Relaxed structures: Si/Ge on Ge0.99Sn0.01(001)

Each layer is strained to the substrate's lattice, and an alloy is one quasirandom cell.

Bulk Ge, strained in its (001) plane (Ge4), relaxed in r2SCAN+rVV10:
{"group": "I4_1/amd", "origin": 2, "cell": {"a": 4.002, "c": 5.649}, "sites": [["Ge", "4a", 0, 0.25, 0.875]]}

A superlattice of the two layers (Ge12Si12), relaxed in r2SCAN:
24
Lattice="4.0015 0 0 0 4.0015 0 0 0 32.7195" pbc="T T T"
Si 0 0 0.668
Si 2.001 0 1.975
Si 2.001 2.001 3.289
Si 0 2.001 4.603
Si 0 0 5.916
Si 2.001 0 7.23
Si 2.001 2.001 8.544
Si 0 2.001 9.857
Si 0 0 11.171
Si 2.001 0 12.485
Si 2.001 2.001 13.798
Si 0 2.001 15.105
Ge 0 0 16.463
Ge 2.001 0 17.882
Ge 2.001 2.001 19.295
Ge 0 2.001 20.71
Ge 0 0 22.125
Ge 2.001 0 23.54
Ge 2.001 2.001 24.954
Ge 0 2.001 26.368
Ge 0 0 27.782
Ge 2.001 0 29.196
Ge 2.001 2.001 30.609
Ge 0 2.001 32.028
